Relaxed structures from a DFT study of Mo(CO)6 adsorbed on fluorinated monoclinic HfO2(-111), with 18.3 F per nm²

They can include metastable forms and reference structures, such as a clean host or a free molecule. Learned potentials proposed many of the starting structures, and made any amorphous part.

A slab (6 C, 48 F, 36 Hf, 1 Mo and 54 O atoms), relaxed in r2SCAN+rVV10 with the first 48 atoms held:
145
Lattice="11.8704 0 0 -4.9449 11.0328 0 0 0 32" pbc="T T F"
F 9.338 1.95 5.002
F 3.736 5.632 5
F -1.868 9.308 5
F 0.893 5.012 5.549
F 6.496 1.331 5.55
F 7.156 8.689 5.55
F 2.478 2.905 5.79
F 8.741 6.584 5.793
F 3.136 10.257 5.793
F -0.059 2.375 5.91
F 6.208 6.051 5.912
F 0.603 9.726 5.913
F 7.902 3.656 6.112
F 2.297 7.333 6.113
F -3.308 11.009 6.113
F 10.588 0.273 6.436
F 4.982 3.952 6.436
F -0.624 7.63 6.437
O 4.238 0.622 6.831
Hf 9.644 2.478 6.787
O -1.368 4.301 6.831
Hf 4.039 6.155 6.787
O 4.898 7.978 6.832
Hf -1.566 9.832 6.787
Hf 6.326 0.195 7.047
Hf 0.721 3.875 7.045
Hf 6.986 7.552 7.046
Hf 3.796 2.488 7.232
Hf -1.809 6.166 7.234
Hf 4.457 9.844 7.234
F 8.348 0.873 7.5
F 2.743 4.551 7.499
F -2.862 8.229 7.502
Hf 0.484 0.349 7.714
Hf 6.749 4.027 7.713
Hf 1.143 7.705 7.713
F 1.806 2.053 7.871
O 5.873 2.157 7.941
F 8.072 5.729 7.873
O 0.267 5.835 7.941
F 2.467 9.407 7.875
O 6.533 9.512 7.942
O -0.677 2.062 8.205
O 5.588 5.74 8.205
O -0.017 9.419 8.206
O 8.494 3.226 8.455
O 2.889 6.904 8.455
O -2.716 10.583 8.455
O 3.812 2.91 9.182
O -1.794 6.588 9.174
O 4.474 10.273 9.167
O 6.598 0.204 9.482
O 1.007 3.889 9.503
O 7.263 7.556 9.482
O 0.212 0.254 9.817
O 6.474 3.929 9.819
O 0.876 7.603 9.817
Hf 5.502 1.975 10.109
Hf -0.118 5.661 10.112
Hf 6.169 9.325 10.086
O 4.213 0.419 10.287
Hf -0.286 2.323 10.303
O -1.4 4.101 10.263
Hf 5.977 5.993 10.295
O 4.864 7.777 10.254
Hf 0.366 9.666 10.289
O 9.642 1.686 10.547
Hf 8.531 3.469 10.515
O 4.023 5.361 10.539
Hf 2.932 7.153 10.496
O -1.584 9.041 10.508
Hf -2.684 10.818 10.508
Hf 8.351 0.13 10.708
Hf 2.758 3.791 10.734
Hf -2.849 7.484 10.731
O 1.769 1.847 10.99
O 8.031 5.527 10.98
O 2.42 9.206 10.985
O 7.253 1.901 11.33
O -3.973 9.254 11.335
O 1.64 5.582 11.365
O 5.085 10.204 11.629
O 4.433 2.847 11.685
O -1.151 6.566 11.657
O -0.226 2.637 12.349
O 6.01 6.279 12.335
O 0.376 9.851 12.347
O 8.892 3.717 12.618
O 3.268 7.385 12.602
O -2.334 11.029 12.588
O 3.03 10.965 12.843
F 0.132 0.088 12.914
O 2.389 3.601 12.903
F 6.428 3.754 12.917
O -3.251 7.306 12.862
Hf 1.488 1.744 13.074
Hf 7.742 5.449 13.064
Hf 2.133 9.116 13.079
F 0.817 7.372 13.169
F 5.555 1.173 13.308
F 6.143 8.587 13.311
F -0.127 5.008 13.424
Hf 2.023 5.591 13.598
Hf 5.085 10.639 13.566
Hf 7.581 1.904 13.741
Hf 4.497 3.271 13.655
Hf -1.228 6.988 13.669
Hf -3.701 9.301 13.731
O 4.064 5.167 13.85
O 9.682 1.496 13.882
O -1.647 8.89 13.961
Hf -0.751 10.668 14.024
Hf -1.389 3.348 14.059
Hf 4.865 7.01 14.052
F 3.306 1.707 14.255
F -2.425 5.472 14.382
F 3.905 9.154 14.367
F 0.392 2.201 14.691
F 6.584 5.792 14.682
F 1.019 9.568 14.693
F 2.771 7.015 14.905
F -2.981 10.824 14.885
F 5.981 2.782 14.965
F 8.419 3.322 14.952
F 6.411 10.233 15.002
F 7.53 0.714 15.228
F 1.579 4.71 15.214
F 8.01 8.145 15.229
F -0.308 6.81 15.335
F 4.442 0.139 15.837
F 5.193 7.494 15.845
F -1.078 3.811 15.867
O 3.79 3.486 15.979
C 3.146 3.176 16.897
O -0.299 1.163 17.228
C 0.576 1.757 17.648
O 0.545 5.543 18.065
C 1.095 4.565 18.244
Mo 2.121 2.794 18.558
C 3.124 1.007 18.796
O 3.675 0.018 18.918
C 3.601 3.774 19.588
O 4.427 4.309 20.163
C 1.129 2.546 20.373
O 0.603 2.439 21.376

A slab (6 C, 48 F, 36 Hf, 1 Mo and 54 O atoms), relaxed in r2SCAN+rVV10 with the first 48 atoms held:
145
Lattice="11.8704 0 0 -4.9449 11.0328 0 0 0 32" pbc="T T F"
F 9.338 1.95 5.002
F 3.736 5.632 5
F -1.868 9.308 5
F 0.893 5.012 5.549
F 6.496 1.331 5.55
F 7.156 8.689 5.55
F 2.478 2.905 5.79
F 8.741 6.584 5.793
F 3.136 10.257 5.793
F -0.059 2.375 5.91
F 6.208 6.051 5.912
F 0.603 9.726 5.913
F 7.902 3.656 6.112
F 2.297 7.333 6.113
F -3.308 11.009 6.113
F 10.588 0.273 6.436
F 4.982 3.952 6.436
F -0.624 7.63 6.437
O 4.238 0.622 6.831
Hf 9.644 2.478 6.787
O -1.368 4.301 6.831
Hf 4.039 6.155 6.787
O 4.898 7.978 6.832
Hf -1.566 9.832 6.787
Hf 6.326 0.195 7.047
Hf 0.721 3.875 7.045
Hf 6.986 7.552 7.046
Hf 3.796 2.488 7.232
Hf -1.809 6.166 7.234
Hf 4.457 9.844 7.234
F 8.348 0.873 7.5
F 2.743 4.551 7.499
F -2.862 8.229 7.502
Hf 0.484 0.349 7.714
Hf 6.749 4.027 7.713
Hf 1.143 7.705 7.713
F 1.806 2.053 7.871
O 5.873 2.157 7.941
F 8.072 5.729 7.873
O 0.267 5.835 7.941
F 2.467 9.407 7.875
O 6.533 9.512 7.942
O -0.677 2.062 8.205
O 5.588 5.74 8.205
O -0.017 9.419 8.206
O 8.494 3.226 8.455
O 2.889 6.904 8.455
O -2.716 10.583 8.455
O 3.811 2.912 9.174
O -1.794 6.589 9.171
O 4.47 10.27 9.172
O 6.601 0.202 9.48
O 0.998 3.88 9.483
O 7.259 7.556 9.476
O 0.211 0.252 9.816
O 6.476 3.928 9.816
O 0.872 7.606 9.816
Hf 5.504 1.973 10.092
Hf -0.102 5.65 10.091
Hf 6.162 9.327 10.088
O 4.212 0.419 10.274
Hf -0.292 2.312 10.297
O -1.394 4.097 10.268
Hf 5.973 5.987 10.296
O 4.87 7.774 10.269
Hf 0.368 9.666 10.297
O 9.633 1.684 10.537
Hf 8.53 3.469 10.515
O 4.025 5.361 10.534
Hf 2.925 7.147 10.512
O -1.58 9.038 10.529
Hf -2.681 10.822 10.51
Hf 8.343 0.132 10.719
Hf 2.741 3.808 10.722
Hf -2.868 7.486 10.713
O 1.765 1.849 10.986
O 8.025 5.529 10.986
O 2.42 9.206 10.991
O 7.247 1.903 11.33
O 1.64 5.579 11.337
O -3.97 9.256 11.328
O 4.436 2.867 11.65
O -1.174 6.545 11.638
O 5.088 10.218 11.639
O -0.256 2.559 12.351
O 5.997 6.221 12.352
O 0.394 9.898 12.353
O 2.644 0.026 12.595
O 8.921 3.733 12.61
O 3.313 7.401 12.605
O -3.241 7.301 12.85
F 0.163 0.056 12.932
O 2.37 3.617 12.868
F 6.444 3.726 12.943
F 0.83 7.404 12.941
O 3.026 10.971 12.861
Hf 1.494 1.749 13.076
Hf 7.757 5.438 13.083
Hf 2.151 9.108 13.09
F 5.515 1.204 13.312
F -0.118 4.904 13.312
F 6.15 8.562 13.299
Hf 4.457 3.284 13.589
Hf -1.167 6.967 13.578
Hf 5.103 10.634 13.574
Hf 7.529 1.893 13.778
Hf 1.911 5.578 13.756
Hf -3.697 9.256 13.754
O 9.623 1.473 13.949
Hf -1.405 3.303 14.039
O 3.999 5.149 13.981
Hf 4.854 6.974 14.035
O -1.609 8.836 13.979
Hf -0.75 10.654 14.025
F 3.274 1.789 14.328
F -2.364 5.514 14.382
F 3.912 9.178 14.381
F 0.36 2.138 14.689
F 6.601 5.792 14.691
F 0.998 9.488 14.693
F 8.348 3.369 14.923
F 2.702 7.07 14.902
F -2.919 10.769 14.89
F 5.814 2.842 15.006
F 0.154 6.561 15.018
F 6.453 10.188 14.996
F 8.008 8.098 15.239
F 7.386 0.739 15.266
F 1.702 4.455 15.254
F 4.5 0.154 15.816
F -1.063 3.863 15.81
F 5.17 7.502 15.819
O 3.444 2.921 16.806
O 10.808 1.124 16.966
C -0.078 1.152 17.547
C 2.752 2.276 17.452
O -2.29 9.456 17.453
C -2.668 10.44 17.89
Mo 1.601 1.161 18.731
C 0.93 2.909 19.581
C 3.197 1.126 20.026
O 0.557 3.88 20.048
C 0.532 0.069 20.106
O 4.073 1.097 20.756
O 6.873 10.497 20.877

A slab (6 C, 48 F, 36 Hf, 1 Mo and 54 O atoms), relaxed in r2SCAN+rVV10 with the first 48 atoms held:
145
Lattice="11.8704 0 0 -4.9449 11.0328 0 0 0 32" pbc="T T F"
F 9.338 1.95 5.002
F 3.736 5.632 5
F -1.868 9.308 5
F 0.893 5.012 5.549
F 6.496 1.331 5.55
F 7.156 8.689 5.55
F 2.478 2.905 5.79
F 8.741 6.584 5.793
F 3.136 10.257 5.793
F -0.059 2.375 5.91
F 6.208 6.051 5.912
F 0.603 9.726 5.913
F 7.902 3.656 6.112
F 2.297 7.333 6.113
F -3.308 11.009 6.113
F 10.588 0.273 6.436
F 4.982 3.952 6.436
F -0.624 7.63 6.437
O 4.238 0.622 6.831
Hf 9.644 2.478 6.787
O -1.368 4.301 6.831
Hf 4.039 6.155 6.787
O 4.898 7.978 6.832
Hf -1.566 9.832 6.787
Hf 6.326 0.195 7.047
Hf 0.721 3.875 7.045
Hf 6.986 7.552 7.046
Hf 3.796 2.488 7.232
Hf -1.809 6.166 7.234
Hf 4.457 9.844 7.234
F 8.348 0.873 7.5
F 2.743 4.551 7.499
F -2.862 8.229 7.502
Hf 0.484 0.349 7.714
Hf 6.749 4.027 7.713
Hf 1.143 7.705 7.713
F 1.806 2.053 7.871
O 5.873 2.157 7.941
F 8.072 5.729 7.873
O 0.267 5.835 7.941
F 2.467 9.407 7.875
O 6.533 9.512 7.942
O -0.677 2.062 8.205
O 5.588 5.74 8.205
O -0.017 9.419 8.206
O 8.494 3.226 8.455
O 2.889 6.904 8.455
O -2.716 10.583 8.455
O 3.811 2.91 9.173
O -1.792 6.594 9.167
O 4.473 10.266 9.184
O 6.612 0.211 9.504
O 0.998 3.879 9.481
O 7.258 7.559 9.482
O 0.208 0.251 9.82
O 6.482 3.925 9.817
O 0.872 7.609 9.817
Hf 5.487 1.983 10.111
Hf -0.096 5.648 10.086
Hf 6.162 9.33 10.11
O 4.205 0.423 10.263
Hf -0.288 2.315 10.295
O -1.401 4.1 10.254
Hf 5.97 5.987 10.288
O 4.873 7.774 10.286
Hf 0.374 9.678 10.304
O 9.628 1.683 10.539
Hf 8.537 3.475 10.496
O 4.021 5.363 10.508
Hf 2.921 7.141 10.508
O -1.568 9.04 10.546
Hf -2.679 10.824 10.515
Hf 8.363 0.113 10.735
Hf 2.756 3.805 10.73
Hf -2.86 7.485 10.707
O 1.766 1.849 10.98
O 8.025 5.528 10.984
O 2.429 9.202 10.991
O 1.632 5.577 11.335
O -3.957 9.256 11.331
O 7.245 1.904 11.366
O -1.18 6.527 11.628
O 4.454 2.888 11.656
O 5.093 10.202 11.687
O -0.256 2.6 12.335
O 5.981 6.173 12.347
O 0.434 9.991 12.35
O 2.627 0.039 12.617
O 8.873 3.707 12.601
O 3.272 7.353 12.587
O -3.235 7.286 12.842
F 0.162 0.075 12.917
O 2.354 3.628 12.862
F 0.792 7.443 12.913
O 3.049 10.956 12.904
Hf 1.476 1.77 13.064
Hf 7.738 5.438 13.079
Hf 2.149 9.098 13.075
F 6.421 3.694 13.168
F -0.123 4.907 13.308
F 6.214 8.527 13.308
F 5.477 1.329 13.425
Hf 7.627 1.913 13.598
Hf -1.181 6.962 13.565
Hf 4.377 3.31 13.668
Hf 1.903 5.622 13.73
Hf -3.63 9.258 13.74
Hf 5.157 10.627 13.656
O 9.668 1.49 13.848
O -1.53 8.85 13.882
O 3.958 5.212 13.961
Hf 4.854 6.991 14.024
Hf -1.401 3.332 14.051
Hf -0.729 10.701 14.06
F 3.966 9.064 14.26
F 3.181 1.793 14.383
F -2.36 5.476 14.366
F 0.319 2.113 14.682
F 6.624 5.89 14.693
F 1.051 9.555 14.692
F 8.375 3.338 14.905
F 2.623 7.146 14.883
F -2.794 10.678 14.95
F 0.146 6.551 14.999
F 6.64 10.135 14.966
F 7.183 1.031 15.215
F 1.744 4.465 15.228
F 8.189 8.068 15.227
F 5.298 3.132 15.334
F -1.073 3.814 15.844
F 5.099 7.491 15.839
F 4.523 0.121 15.872
O 4.457 10.852 15.983
C 3.82 10.55 16.908
O 0.452 8.441 17.23
C 1.308 9.058 17.657
O 6.052 1.797 18.064
C 6.646 0.846 18.244
Mo 2.805 10.156 18.572
C 3.893 8.424 18.833
O 4.494 7.467 18.969
C 9.167 0.193 19.602
O 9.954 0.784 20.178
C 1.819 9.858 20.384
O 1.297 9.714 21.384

A slab (6 C, 48 F, 36 Hf, 1 Mo and 54 O atoms), relaxed in r2SCAN+rVV10 with the first 48 atoms held:
145
Lattice="11.8704 0 0 -4.9449 11.0328 0 0 0 32" pbc="T T F"
F 9.338 1.95 5.002
F 3.736 5.632 5
F -1.868 9.308 5
F 0.893 5.012 5.549
F 6.496 1.331 5.55
F 7.156 8.689 5.55
F 2.478 2.905 5.79
F 8.741 6.584 5.793
F 3.136 10.257 5.793
F -0.059 2.375 5.91
F 6.208 6.051 5.912
F 0.603 9.726 5.913
F 7.902 3.656 6.112
F 2.297 7.333 6.113
F -3.308 11.009 6.113
F 10.588 0.273 6.436
F 4.982 3.952 6.436
F -0.624 7.63 6.437
O 4.238 0.622 6.831
Hf 9.644 2.478 6.787
O -1.368 4.301 6.831
Hf 4.039 6.155 6.787
O 4.898 7.978 6.832
Hf -1.566 9.832 6.787
Hf 6.326 0.195 7.047
Hf 0.721 3.875 7.045
Hf 6.986 7.552 7.046
Hf 3.796 2.488 7.232
Hf -1.809 6.166 7.234
Hf 4.457 9.844 7.234
F 8.348 0.873 7.5
F 2.743 4.551 7.499
F -2.862 8.229 7.502
Hf 0.484 0.349 7.714
Hf 6.749 4.027 7.713
Hf 1.143 7.705 7.713
F 1.806 2.053 7.871
O 5.873 2.157 7.941
F 8.072 5.729 7.873
O 0.267 5.835 7.941
F 2.467 9.407 7.875
O 6.533 9.512 7.942
O -0.677 2.062 8.205
O 5.588 5.74 8.205
O -0.017 9.419 8.206
O 8.494 3.226 8.455
O 2.889 6.904 8.455
O -2.716 10.583 8.455
O 3.81 2.909 9.173
O -1.791 6.596 9.167
O 4.473 10.265 9.184
O 6.611 0.209 9.503
O 0.998 3.881 9.482
O 7.259 7.56 9.482
O 0.208 0.251 9.819
O 6.481 3.924 9.817
O 0.872 7.609 9.817
Hf 5.486 1.982 10.11
Hf -0.097 5.649 10.086
Hf 6.164 9.33 10.108
O -1.401 4.099 10.248
O 4.206 0.421 10.266
Hf -0.289 2.315 10.294
Hf 5.97 5.988 10.288
O 4.873 7.774 10.282
Hf 0.376 9.676 10.309
O 9.627 1.682 10.541
Hf 8.537 3.474 10.493
O 4.02 5.365 10.509
Hf 2.921 7.146 10.51
Hf -2.678 10.824 10.516
O -1.568 9.04 10.55
Hf 8.361 0.108 10.735
Hf 2.756 3.807 10.729
Hf -2.86 7.484 10.707
O 1.764 1.85 10.98
O 8.023 5.528 10.98
O 2.426 9.201 10.998
O 1.633 5.579 11.338
O -3.957 9.256 11.333
O 7.244 1.9 11.364
O -1.182 6.523 11.629
O 4.452 2.888 11.656
O 5.093 10.2 11.684
O -0.252 2.611 12.333
O 5.98 6.173 12.346
O 0.439 9.99 12.357
O 2.626 0.043 12.616
O 8.877 3.712 12.593
O 3.28 7.364 12.589
O -3.239 7.284 12.841
F 0.16 0.082 12.912
O 2.355 3.631 12.861
F 0.79 7.437 12.916
O 3.048 10.949 12.903
Hf 1.478 1.772 13.065
Hf 7.736 5.437 13.076
Hf 2.146 9.095 13.098
F 6.42 3.692 13.154
F -0.123 4.915 13.32
F 6.207 8.529 13.306
F 5.473 1.33 13.421
Hf 7.617 1.906 13.588
Hf -1.186 6.963 13.568
Hf 5.154 10.627 13.65
Hf 4.378 3.312 13.666
Hf 1.906 5.624 13.724
Hf -3.633 9.261 13.736
O 9.665 1.495 13.822
O -1.54 8.852 13.877
Hf -1.405 3.334 14.033
O 3.955 5.213 13.963
Hf 4.855 6.993 14.027
Hf -0.731 10.7 14.063
F 3.968 9.082 14.291
F 3.177 1.804 14.384
F -2.36 5.469 14.368
F 0.312 2.112 14.68
F 6.625 5.882 14.691
F 1.025 9.529 14.706
F 8.361 3.331 14.885
F 2.611 7.157 14.87
F -2.799 10.682 14.947
F 0.119 6.574 15.019
F 6.64 10.136 14.959
F 7.188 1.016 15.205
F 1.724 4.476 15.226
F 8.184 8.068 15.222
F 5.314 3.134 15.327
F 5.099 7.463 15.843
F 4.52 0.147 15.861
F -1.115 3.765 15.855
O 4.504 10.933 15.988
C 9.309 0.529 16.956
O 8.055 4.275 17.504
C 8.429 3.267 17.873
O 0.24 2.51 18.435
C -0.835 2.153 18.544
O 6.056 0.449 18.719
C 7.132 0.818 18.727
Mo 9.089 1.476 18.69
C 4.783 10.796 19.621
O 5.138 9.847 20.144
C 8.876 2.334 20.578
O 8.765 2.775 21.62

The free adsorbate (6 C, 1 Mo and 6 O atoms), relaxed in r2SCAN+rVV10:
13
pbc="F F F"
Mo -0.002 -0.001 0.002
C -0.978 -0.32 1.782
O -1.514 -0.491 2.774
C 1.432 1.072 1.008
O 2.228 1.665 1.572
C -1.093 1.716 -0.29
O -1.7 2.667 -0.457
C 1.087 -1.721 0.279
O 1.692 -2.677 0.428
C -1.434 -1.077 -1.003
O -2.225 -1.676 -1.566
C 0.981 0.329 -1.771
O 1.526 0.513 -2.757
